Relaxed structures from a DFT study of Cu on Hf's site in HfZrO4 (Pc)

They can include metastable forms and reference structures, such as a clean host or a free molecule. Learned potentials proposed many of the starting structures, and made any amorphous part.

A periodic cell (CuHf23O96Zr24, charge +2, net moment 3 μB), relaxed in HSE06:
144
Lattice="-5.2731 -10.1022 5.0861 -5.25 5.0511 -10.1482 5.2808 -5.0511 -10.1641" pbc="T T T"
Zr -0.124 -1.184 -17.797
O -1.463 -4.908 -16.468
O -1.376 0.17 -16.494
O -0.615 -2.233 -15.981
Hf -2.461 -6.245 -15.207
Hf 0.14 -3.964 -15.208
Hf -2.392 -1.201 -15.23
O -3.809 -5.226 -13.96
O -3.786 -0.202 -13.976
O -1.16 0.153 -13.963
O -1.168 -4.923 -13.941
O -4.543 -7.909 -13.422
O -1.895 -7.265 -13.429
O -4.546 -2.875 -13.408
O 0.724 -2.909 -13.421
O -1.887 -2.211 -13.437
Zr -2.788 -8.913 -12.682
Zr -0.116 -6.267 -12.671
Zr -5.422 -6.237 -12.677
Zr -2.774 -3.877 -12.676
Zr 2.497 -3.865 -12.703
Zr -0.114 -1.205 -12.684
Zr -2.751 1.182 -12.683
O -4.002 -10.319 -11.391
O -1.366 -9.867 -11.408
O -4.048 -5.241 -11.408
O 1.244 -5.23 -11.443
O -1.401 -4.87 -11.409
O 3.879 -4.859 -11.419
O -4.028 -0.189 -11.438
O -1.392 0.182 -11.427
O -3.345 -7.92 -10.872
O -6.002 -7.266 -10.881
O -0.7 -7.226 -10.86
O -3.349 -2.871 -10.868
O 1.914 -2.844 -10.893
O -5.99 -2.211 -10.864
O -0.708 -2.191 -10.883
O -3.342 2.189 -10.9
Hf 0.213 -8.912 -10.153
Hf -2.447 -6.235 -10.159
Hf 2.831 -6.217 -10.157
Hf 0.198 -3.868 -10.163
Hf -2.446 -1.188 -10.188
Hf -2.388 -11.134 -10.101
Hf -5.082 -8.924 -10.134
Hf -5.089 -3.887 -10.135
Hf -5.077 1.164 -10.149
O -3.812 -10.254 -8.854
O -1.181 -9.89 -8.868
O -3.823 -5.235 -8.889
O 1.439 -5.21 -8.903
O -6.45 -4.878 -8.861
O -1.201 -4.855 -8.881
O 4.07 -4.863 -8.896
O -3.824 -0.207 -8.939
O -6.461 0.193 -8.865
O -1.205 0.19 -8.918
O -1.922 -12.279 -8.366
O -4.519 2.201 -8.374
O -4.56 -7.898 -8.34
O 0.717 -7.902 -8.342
O -7.172 -7.234 -8.334
O -1.922 -7.2 -8.329
O 3.349 -7.223 -8.342
O -4.522 -2.867 -8.312
O 0.701 -2.851 -8.34
O -7.195 -2.191 -8.336
O -1.899 -2.164 -8.34
Zr -2.76 -3.873 -7.696
Zr -0.15 -1.125 -7.678
Zr -2.777 1.096 -7.663
Zr -0.143 -11.29 -7.593
Zr -2.789 -8.879 -7.579
Zr 2.484 -8.918 -7.605
Zr -5.409 -6.216 -7.579
Zr -0.136 -6.238 -7.629
Zr -8.051 -3.872 -7.599
Zr 2.481 -3.861 -7.616
Zr -5.421 -1.164 -7.609
O -4.179 -0.003 -6.469
O 1.256 -5.268 -6.352
O -4.04 -10.26 -6.323
O 1.193 -10.273 -6.331
O -1.42 -9.893 -6.324
O -9.302 -5.233 -6.308
O -4.016 -5.097 -6.324
O -6.685 -4.866 -6.305
O -1.398 -4.722 -6.293
O -1.428 0.211 -6.327
O -0.723 -12.285 -5.801
O 1.935 -7.915 -5.79
O -3.369 -7.847 -5.806
O -5.98 -7.223 -5.79
O -0.711 -7.187 -5.801
O -8.609 -2.855 -5.798
O 1.855 -2.853 -5.799
O -5.897 -2.191 -5.778
O -3.363 2.277 -5.792
O -3.245 -2.635 -5.726
O -0.753 -2.18 -5.714
Hf 0.173 -13.969 -5.075
Hf -2.452 -11.273 -5.071
Hf -5.084 -8.902 -5.081
Hf 0.174 -8.91 -5.069
Hf -2.444 -6.195 -5.056
Hf -7.734 -6.247 -5.043
Hf 0.252 -3.995 -5.027
Hf -5.147 -3.893 -5.001
Cu -2.264 -1.122 -4.777
O -3.75 -0.184 -3.887
O -3.847 -10.273 -3.802
O -1.2 -9.921 -3.799
O -9.104 -5.217 -3.789
O -3.828 -5.226 -3.8
O -6.472 -4.897 -3.784
O -1.185 -4.892 -3.774
O -1.177 0.154 -3.783
O -1.939 -12.281 -3.268
O -4.569 -7.931 -3.258
O -7.196 -7.252 -3.251
O -1.941 -7.243 -3.279
O 0.713 -2.88 -3.287
O -4.564 -2.906 -3.224
O -1.927 -2.17 -3.177
Zr -2.792 -8.914 -2.521
Zr -5.436 -6.266 -2.508
Zr -0.163 -6.269 -2.5
Zr -2.794 -3.886 -2.492
Zr -0.118 -1.202 -2.492
O -4.089 -10.322 -1.243
O -1.437 -9.925 -1.242
O -4.045 -5.248 -1.245
O -1.418 -4.883 -1.235
O -3.39 -7.912 -0.728
O -6.045 -7.236 -0.701
O -3.354 -2.859 -0.702
O -0.721 -2.198 -0.712
Hf -2.464 -11.288 0.023
Hf -5.113 -8.93 0.001
Hf -2.475 -6.237 0.027
O -3.837 -10.283 1.278
O -3.843 -5.224 1.285
O -4.588 -7.93 1.816

A periodic cell (CuHf23O96Zr24, net moment 3 μB), relaxed in HSE06:
144
Lattice="-5.2731 -10.1022 5.0861 -5.25 5.0511 -10.1482 5.2808 -5.0511 -10.1641" pbc="T T T"
Zr -0.13 -1.195 -17.765
O -1.464 -4.9 -16.492
O -1.407 0.188 -16.487
O -0.714 -2.207 -15.975
Hf -2.444 -6.225 -15.215
Hf 0.208 -3.887 -15.244
Hf -2.435 -1.181 -15.233
O -3.795 -5.218 -13.96
O -1.154 -4.887 -13.967
O -3.813 -0.181 -13.971
O -1.176 0.17 -13.96
O -4.538 -7.901 -13.424
O -1.892 -7.25 -13.438
O -4.542 -2.869 -13.412
O 0.73 -2.889 -13.416
O -1.906 -2.185 -13.429
Zr -2.78 -8.912 -12.671
Zr -5.406 -6.233 -12.674
Zr -0.106 -6.238 -12.711
Zr -2.76 -3.863 -12.678
Zr 2.497 -3.896 -12.723
Zr -0.127 -1.196 -12.688
Zr -2.763 1.176 -12.693
O -4.048 -10.27 -11.405
O -1.407 -9.917 -11.404
O -4.031 -5.229 -11.41
O 1.242 -5.233 -11.442
O -1.388 -4.87 -11.421
O 3.875 -4.859 -11.417
O -4.022 -0.186 -11.431
O -1.39 0.191 -11.409
O -3.347 -7.902 -10.876
O -5.978 -7.246 -10.877
O -0.705 -7.243 -10.887
O -3.334 -2.863 -10.865
O 1.924 -2.858 -10.879
O -5.968 -2.193 -10.862
O -0.705 -2.195 -10.895
O -3.339 2.197 -10.904
Hf -2.432 -6.233 -10.165
Hf 2.83 -6.225 -10.156
Hf 0.204 -3.862 -10.159
Hf -2.436 -1.17 -10.157
Hf -2.447 -11.275 -10.138
Hf -5.087 -8.923 -10.138
Hf 0.181 -8.925 -10.148
Hf -5.075 -3.872 -10.136
Hf -5.063 1.172 -10.145
O -3.822 -10.276 -8.874
O -1.19 -9.919 -8.871
O -3.81 -5.236 -8.885
O 1.442 -5.222 -8.902
O -6.435 -4.875 -8.857
O -1.193 -4.865 -8.889
O 4.082 -4.871 -8.889
O -3.817 -0.182 -8.919
O -6.462 0.196 -8.882
O -1.188 0.169 -8.869
O -1.922 -7.224 -8.35
O -1.911 -2.191 -8.368
O -4.541 2.214 -8.391
O -1.919 -12.294 -8.346
O -4.556 -7.909 -8.34
O 0.698 -7.913 -8.345
O -7.168 -7.232 -8.332
O 3.333 -7.224 -8.347
O -4.526 -2.867 -8.315
O 0.697 -2.863 -8.33
O -7.195 -2.189 -8.343
Zr -2.754 -3.877 -7.68
Zr -0.154 -11.292 -7.603
Zr -2.785 -8.909 -7.603
Zr 2.474 -8.915 -7.61
Zr -5.408 -6.23 -7.572
Zr -0.148 -6.237 -7.611
Zr -8.045 -3.867 -7.593
Zr 2.474 -3.86 -7.612
Zr -5.417 -1.156 -7.621
Zr -0.193 -1.179 -7.558
Zr -2.794 1.144 -7.557
O -4.191 -0.033 -6.464
O -4.043 -10.274 -6.327
O 1.191 -10.274 -6.333
O -1.427 -9.908 -6.324
O -9.306 -5.229 -6.307
O 1.209 -5.225 -6.348
O -4.04 -5.106 -6.322
O -6.691 -4.875 -6.301
O -1.439 -4.826 -6.329
O -1.408 0.193 -6.302
O -0.712 -12.286 -5.79
O -3.372 -7.866 -5.817
O 1.897 -7.898 -5.808
O -5.971 -7.23 -5.773
O -0.725 -7.226 -5.803
O -8.598 -2.849 -5.795
O 1.903 -2.848 -5.798
O -5.896 -2.197 -5.789
O -3.356 2.231 -5.798
O -3.275 -2.637 -5.728
O -0.737 -2.176 -5.728
Hf 0.179 -13.971 -5.068
Hf -2.458 -11.281 -5.063
Hf -5.086 -8.932 -5.052
Hf 0.172 -8.917 -5.071
Hf -2.452 -6.216 -5.061
Hf 0.181 -3.872 -5.06
Hf -7.73 -6.251 -5.035
Hf -5.141 -3.892 -5.001
Cu -2.211 -1.161 -4.82
O -3.755 -0.195 -3.88
O -3.825 -10.27 -3.8
O -1.189 -9.925 -3.795
O -9.088 -5.209 -3.786
O -3.828 -5.228 -3.801
O -6.466 -4.886 -3.779
O -1.198 -4.869 -3.801
O -1.166 0.151 -3.783
O -1.93 -12.282 -3.26
O -4.555 -7.922 -3.257
O -1.926 -7.236 -3.276
O 0.718 -2.879 -3.265
O -7.194 -7.243 -3.241
O -4.568 -2.903 -3.224
O -1.92 -2.176 -3.173
Zr -2.787 -8.923 -2.523
Zr -5.432 -6.263 -2.501
Zr -0.154 -6.238 -2.53
Zr -2.797 -3.876 -2.499
Zr -0.122 -1.201 -2.501
O -1.414 -4.88 -1.255
O -4.041 -10.288 -1.249
O -1.411 -9.913 -1.242
O -4.052 -5.236 -1.246
O -3.361 -7.907 -0.723
O -5.982 -7.237 -0.699
O -3.356 -2.865 -0.693
O -0.721 -2.196 -0.714
Hf -2.452 -11.279 0.018
Hf -5.096 -8.938 0.004
Hf -2.466 -6.23 0.015
O -3.821 -10.283 1.283
O -3.842 -5.231 1.282
O -4.582 -7.936 1.824

A periodic cell (CuHf23O96Zr24, charge -1, net moment 2 μB), relaxed in HSE06:
144
Lattice="-5.2731 -10.1022 5.0861 -5.25 5.0511 -10.1482 5.2808 -5.0511 -10.1641" pbc="T T T"
Zr -0.125 -1.188 -17.77
O -1.46 -4.877 -16.488
O -1.4 0.191 -16.497
O -0.706 -2.199 -15.975
Hf -2.451 -6.226 -15.223
Hf 0.202 -3.892 -15.249
Hf -2.432 -1.174 -15.238
O -3.811 -5.22 -13.951
O -1.176 -4.873 -13.966
O -3.81 -0.177 -13.972
O -1.171 0.17 -13.972
O -4.541 -7.905 -13.421
O -1.907 -7.23 -13.425
O -4.542 -2.866 -13.418
O 0.73 -2.904 -13.423
O -1.906 -2.183 -13.433
Zr 2.492 -3.925 -12.752
Zr -2.767 -8.908 -12.678
Zr -5.402 -6.227 -12.676
Zr -0.122 -6.232 -12.709
Zr -2.763 -3.863 -12.681
Zr -0.129 -1.2 -12.697
Zr -2.766 1.188 -12.696
O -4.039 -10.268 -11.411
O -1.402 -9.907 -11.409
O -4.025 -5.231 -11.397
O 1.245 -5.238 -11.442
O -1.389 -4.863 -11.416
O 3.878 -4.858 -11.436
O -4.027 -0.177 -11.431
O -1.393 0.184 -11.435
O -3.338 -7.894 -10.867
O -5.976 -7.245 -10.878
O -0.703 -7.233 -10.871
O -3.338 -2.851 -10.882
O 1.93 -2.866 -10.888
O -5.968 -2.195 -10.862
O -0.703 -2.197 -10.897
O -3.332 2.203 -10.9
Hf 2.834 -6.228 -10.166
Hf 0.202 -3.865 -10.152
Hf -2.436 -1.164 -10.164
Hf -2.436 -11.278 -10.143
Hf -5.074 -8.918 -10.144
Hf 0.181 -8.919 -10.146
Hf -2.435 -6.209 -10.134
Hf -5.059 -3.868 -10.124
Hf -5.06 1.181 -10.143
O -3.82 -10.282 -8.877
O -1.19 -9.923 -8.872
O -3.802 -5.203 -8.852
O 1.453 -5.224 -8.903
O -6.443 -4.874 -8.873
O -1.174 -4.867 -8.879
O 4.084 -4.874 -8.9
O -3.811 -0.174 -8.92
O -6.455 0.19 -8.876
O -1.188 0.165 -8.915
O 3.338 -7.225 -8.353
O -1.916 -2.174 -8.362
O -4.542 2.222 -8.391
O -1.923 -12.304 -8.346
O -4.553 -7.909 -8.341
O 0.7 -7.919 -8.342
O -7.173 -7.23 -8.341
O -1.921 -7.23 -8.341
O -4.551 -2.855 -8.32
O 0.705 -2.86 -8.334
O -7.206 -2.186 -8.342
Zr -0.156 -11.303 -7.607
Zr -2.782 -8.914 -7.603
Zr 2.474 -8.913 -7.616
Zr -5.402 -6.217 -7.584
Zr -0.15 -6.227 -7.612
Zr -8.047 -3.867 -7.596
Zr 2.473 -3.858 -7.617
Zr -5.415 -1.158 -7.595
Zr -0.193 -1.156 -7.569
Zr -2.779 1.148 -7.564
Zr -2.774 -3.798 -7.542
O -4.174 -0.028 -6.46
O -1.326 0.274 -6.387
O -4.046 -10.283 -6.333
O 1.194 -10.278 -6.335
O -1.428 -9.921 -6.329
O -9.303 -5.231 -6.316
O -4.042 -5.188 -6.307
O 1.22 -5.226 -6.349
O -6.679 -4.868 -6.325
O -1.404 -4.867 -6.327
O -0.713 -12.285 -5.785
O -3.355 -7.892 -5.805
O 1.903 -7.898 -5.807
O -5.973 -7.24 -5.788
O -0.723 -7.243 -5.801
O -8.62 -2.85 -5.798
O 1.906 -2.853 -5.799
O -5.987 -2.179 -5.786
O -3.348 2.227 -5.793
O -3.317 -2.803 -5.72
O -0.745 -2.172 -5.749
Hf 0.181 -13.972 -5.074
Hf -2.463 -11.292 -5.069
Hf -5.083 -8.929 -5.063
Hf 0.171 -8.921 -5.073
Hf -2.452 -6.222 -5.064
Hf 0.175 -3.867 -5.069
Hf -7.708 -6.229 -5.045
Hf -5.06 -3.823 -5.038
Cu -2.317 -1.335 -4.829
O -3.803 -0.246 -3.875
O -3.827 -10.272 -3.803
O -1.193 -9.924 -3.802
O -9.082 -5.205 -3.794
O -3.826 -5.247 -3.785
O -6.453 -4.868 -3.795
O -1.196 -4.873 -3.798
O -1.206 0.116 -3.829
O -1.927 -12.28 -3.26
O -4.558 -7.923 -3.262
O -1.923 -7.237 -3.268
O 0.709 -2.872 -3.272
O -7.19 -7.232 -3.246
O -4.573 -2.905 -3.204
O -1.922 -2.192 -3.159
Zr -2.787 -8.923 -2.525
Zr -5.431 -6.244 -2.52
Zr -0.152 -6.239 -2.528
Zr -2.805 -3.905 -2.501
Zr -0.128 -1.178 -2.53
O -4.016 -10.302 -1.251
O -1.401 -9.912 -1.253
O -1.416 -4.883 -1.252
O -4.051 -5.235 -1.243
O -3.361 -7.913 -0.724
O -5.968 -7.21 -0.686
O -3.351 -2.871 -0.687
O -0.72 -2.193 -0.728
Hf -2.45 -11.274 0.007
Hf -5.117 -8.951 -0.013
Hf -2.464 -6.239 0.017
O -3.83 -10.282 1.275
O -3.841 -5.236 1.283
O -4.596 -7.946 1.829

A periodic cell (CuHf23O96Zr24, charge -1, net moment 2 μB), relaxed in HSE06:
144
Lattice="-5.2731 -10.1022 5.0861 -5.25 5.0511 -10.1482 5.2808 -5.0511 -10.1641" pbc="T T T"
Zr -0.133 -1.123 -17.828
O -1.402 -4.867 -16.485
O -1.379 0.197 -16.523
O -0.701 -2.183 -15.975
Hf -2.448 -6.23 -15.213
Hf 0.185 -3.859 -15.234
Hf -2.423 -1.167 -15.241
Cu -4.934 -8.766 -14.979
O -1.189 -4.87 -13.958
O -3.807 -0.178 -13.959
O -1.173 0.179 -13.983
O -3.822 -5.228 -13.944
O -1.924 -7.228 -13.411
O -4.553 -2.87 -13.414
O 0.703 -2.864 -13.437
O -1.922 -2.178 -13.433
O -4.544 -7.912 -13.303
Zr -2.748 -8.929 -12.676
Zr -5.424 -6.196 -12.654
Zr -0.149 -6.238 -12.685
Zr -2.777 -3.856 -12.676
Zr 2.487 -3.891 -12.691
Zr -0.14 -1.181 -12.698
Zr -2.785 1.194 -12.683
O 3.728 -5.021 -11.552
O -4.021 -10.294 -11.421
O -1.397 -9.923 -11.393
O -4.047 -5.222 -11.392
O 1.163 -5.219 -11.413
O -1.431 -4.873 -11.405
O -4.039 -0.188 -11.411
O -1.401 0.18 -11.43
O -3.336 -7.909 -10.869
O -0.717 -7.256 -10.872
O 1.918 -2.869 -10.879
O -3.349 -2.849 -10.873
O -5.976 -2.193 -10.854
O -0.719 -2.194 -10.896
O -5.965 -7.227 -10.839
O -3.32 2.159 -10.849
Hf -5.063 -8.922 -10.153
Hf 2.825 -6.207 -10.173
Hf 0.172 -3.868 -10.151
Hf -2.45 -1.166 -10.155
Hf -2.432 -11.292 -10.13
Hf 0.192 -8.935 -10.132
Hf -2.444 -6.234 -10.136
Hf -5.085 -3.869 -10.122
Hf -5.074 1.176 -10.137
O 4.102 -4.801 -8.968
O -3.811 -10.275 -8.888
O -1.168 -9.948 -8.854
O -3.813 -5.224 -8.869
O 1.448 -5.223 -8.892
O -6.452 -4.881 -8.864
O -1.184 -4.88 -8.877
O -3.82 -0.177 -8.874
O -6.449 0.184 -8.864
O -1.192 0.184 -8.902
O 0.718 -2.863 -8.359
O -1.917 -2.188 -8.366
O -1.918 -12.293 -8.319
O -4.543 -7.924 -8.339
O 0.724 -7.91 -8.344
O -7.186 -7.23 -8.326
O -1.913 -7.244 -8.34
O 3.354 -7.195 -8.346
O -4.553 -2.868 -8.331
O -7.196 -2.188 -8.309
O -4.552 2.208 -8.346
Zr -2.767 -8.936 -7.596
Zr 2.495 -8.899 -7.609
Zr -5.409 -6.24 -7.597
Zr -0.14 -6.231 -7.604
Zr -8.094 -3.895 -7.55
Zr -2.777 -3.862 -7.597
Zr 2.5 -3.863 -7.64
Zr -5.427 -1.188 -7.59
Zr -0.151 -1.18 -7.627
Zr -2.79 1.201 -7.607
Zr -0.137 -11.347 -7.544
O -9.228 -5.323 -6.371
O -1.411 0.178 -6.363
O -4.044 -10.288 -6.346
O 1.231 -10.276 -6.328
O -1.408 -9.959 -6.311
O -4.03 -5.24 -6.325
O 1.232 -5.226 -6.342
O -6.644 -4.851 -6.317
O -1.406 -4.872 -6.331
O -4.055 -0.172 -6.333
O -3.343 -7.913 -5.796
O 1.913 -7.9 -5.8
O -0.719 -7.256 -5.807
O -5.985 -7.241 -5.796
O 1.925 -2.86 -5.798
O -3.362 -2.849 -5.811
O -5.999 -2.192 -5.777
O -0.719 -2.202 -5.833
O -3.34 2.183 -5.779
O -0.683 -12.345 -5.722
O -8.646 -2.875 -5.733
Hf -5.084 -8.929 -5.083
Hf 0.181 -8.927 -5.067
Hf -7.742 -6.205 -5.086
Hf -2.449 -6.227 -5.065
Hf -5.082 -3.877 -5.063
Hf 0.188 -3.859 -5.061
Hf -2.445 -1.174 -5.073
Hf -2.425 -11.331 -5.049
O -3.831 -10.28 -3.819
O -1.2 -9.905 -3.792
O -9.104 -5.166 -3.815
O -3.823 -5.225 -3.797
O -6.46 -4.872 -3.79
O -1.185 -4.89 -3.806
O -3.835 -0.191 -3.804
O -1.191 0.177 -3.849
O -4.571 -7.921 -3.273
O -1.933 -7.235 -3.266
O -4.571 -2.872 -3.259
O 0.704 -2.864 -3.264
O -1.923 -2.219 -3.318
O -1.944 -12.24 -3.21
O -7.215 -7.208 -3.244
Zr -2.798 -8.921 -2.539
Zr -5.424 -6.239 -2.52
Zr -0.161 -6.237 -2.524
Zr -2.784 -3.855 -2.519
Zr -0.159 -1.145 -2.49
O -4.052 -10.288 -1.272
O -1.428 -4.883 -1.251
O -1.427 -9.908 -1.246
O -4.06 -5.238 -1.241
O -3.359 -7.902 -0.737
O -5.993 -7.253 -0.721
O -3.366 -2.849 -0.728
O -0.726 -2.226 -0.72
Hf -2.461 -11.28 0.018
Hf -5.089 -8.936 -0.003
Hf -2.469 -6.238 0.029
O -3.839 -10.262 1.249
O -3.819 -5.217 1.292
O -4.562 -7.919 1.794

A periodic cell (CuHf23O96Zr24, charge -2, net moment 1 μB), relaxed in HSE06:
144
Lattice="-5.2731 -10.1022 5.0861 -5.25 5.0511 -10.1482 5.2808 -5.0511 -10.1641" pbc="T T T"
Zr -0.129 -1.096 -17.849
O -1.408 -4.871 -16.487
O -1.37 0.207 -16.522
O -0.701 -2.18 -15.971
Hf -2.458 -6.25 -15.225
Hf 0.181 -3.855 -15.235
Hf -2.415 -1.164 -15.242
Cu -5.008 -8.744 -15.049
O -1.19 -4.865 -13.958
O -3.805 -0.178 -13.957
O -1.174 0.184 -13.982
O -3.824 -5.237 -13.949
O -1.918 -7.23 -13.419
O -4.553 -2.878 -13.403
O 0.695 -2.869 -13.43
O -1.924 -2.177 -13.428
O -4.524 -7.9 -13.073
Zr -2.788 -8.919 -12.673
Zr -0.152 -6.236 -12.688
Zr -2.777 -3.867 -12.681
Zr 2.488 -3.885 -12.69
Zr -0.14 -1.178 -12.7
Zr -2.783 1.197 -12.673
Zr -5.418 -6.222 -12.636
O 3.733 -5.022 -11.557
O -4.019 -10.31 -11.409
O -1.39 -9.917 -11.4
O -4.029 -5.233 -11.383
O 1.169 -5.218 -11.416
O -1.423 -4.869 -11.407
O -4.038 -0.194 -11.409
O -1.397 0.178 -11.431
O -0.7 -7.24 -10.862
O -3.345 -2.854 -10.869
O 1.911 -2.868 -10.874
O -5.969 -2.193 -10.852
O -0.719 -2.19 -10.889
O -5.959 -7.201 -10.776
O -3.305 2.132 -10.819
O -3.274 -7.962 -10.735
Hf -5.055 -8.914 -10.155
Hf 2.825 -6.203 -10.169
Hf 0.172 -3.869 -10.155
Hf -2.45 -1.167 -10.154
Hf -2.437 -11.28 -10.141
Hf 0.191 -8.937 -10.137
Hf -2.436 -6.235 -10.122
Hf -5.084 -3.876 -10.123
Hf -5.07 1.179 -10.13
O 4.052 -4.806 -8.961
O -3.823 -10.287 -8.88
O -1.179 -9.939 -8.862
O -3.818 -5.228 -8.862
O 1.427 -5.233 -8.894
O -6.455 -4.875 -8.858
O -1.19 -4.872 -8.874
O -3.822 -0.184 -8.871
O -6.446 0.182 -8.864
O -1.194 0.184 -8.905
O 0.714 -2.868 -8.355
O -1.919 -2.186 -8.361
O -1.931 -12.289 -8.336
O -4.564 -7.935 -8.301
O 0.715 -7.911 -8.338
O -7.201 -7.219 -8.305
O -1.914 -7.219 -8.3
O 3.353 -7.204 -8.348
O -4.552 -2.871 -8.33
O -7.189 -2.186 -8.315
O -4.559 2.202 -8.334
Zr 2.505 -3.87 -7.654
Zr -2.778 -8.927 -7.607
Zr 2.493 -8.898 -7.608
Zr -5.417 -6.235 -7.59
Zr -0.137 -6.227 -7.599
Zr -2.778 -3.863 -7.596
Zr -5.427 -1.189 -7.59
Zr -0.148 -1.178 -7.63
Zr -2.795 1.204 -7.606
Zr -0.158 -11.346 -7.54
Zr -8.1 -3.889 -7.541
O -9.164 -5.4 -6.421
O -1.411 0.178 -6.366
O -4.041 -10.286 -6.342
O 1.222 -10.269 -6.333
O -1.413 -9.915 -6.321
O -4.023 -5.24 -6.322
O 1.243 -5.222 -6.342
O -1.398 -4.861 -6.327
O -6.628 -4.834 -6.311
O -4.056 -0.172 -6.33
O -0.731 -12.303 -5.775
O -3.337 -7.912 -5.784
O 1.915 -7.897 -5.796
O -5.982 -7.234 -5.786
O -0.703 -7.235 -5.782
O -8.651 -2.862 -5.771
O 1.932 -2.856 -5.792
O -3.356 -2.848 -5.809
O -5.984 -2.186 -5.773
O -0.711 -2.195 -5.826
O -3.338 2.179 -5.772
Hf -2.423 -11.311 -5.062
Hf -5.082 -8.922 -5.079
Hf 0.176 -8.929 -5.066
Hf -7.746 -6.194 -5.076
Hf -2.443 -6.225 -5.064
Hf -5.082 -3.878 -5.06
Hf 0.197 -3.855 -5.061
Hf -2.444 -1.17 -5.072
O -1.193 0.183 -3.852
O -3.842 -10.278 -3.816
O -1.21 -9.9 -3.803
O -9.106 -5.188 -3.808
O -3.819 -5.22 -3.797
O -6.46 -4.875 -3.794
O -1.181 -4.885 -3.804
O -3.834 -0.19 -3.802
O -4.567 -7.918 -3.271
O -1.933 -7.229 -3.258
O -4.568 -2.871 -3.254
O 0.704 -2.867 -3.257
O -1.922 -2.219 -3.319
O -1.949 -12.239 -3.214
O -7.207 -7.217 -3.231
Zr -2.794 -8.925 -2.543
Zr -5.429 -6.233 -2.522
Zr -0.158 -6.238 -2.525
Zr -2.781 -3.854 -2.517
Zr -0.153 -1.14 -2.492
O -4.051 -10.283 -1.279
O -1.424 -4.883 -1.25
O -1.428 -9.899 -1.238
O -4.056 -5.237 -1.245
O -3.358 -7.899 -0.74
O -5.994 -7.245 -0.721
O -3.36 -2.853 -0.725
O -0.718 -2.221 -0.715
Hf -2.464 -11.273 0.027
Hf -5.089 -8.929 -0.008
Hf -2.466 -6.237 0.029
O -3.849 -10.247 1.234
O -3.814 -5.206 1.283
O -4.566 -7.909 1.785
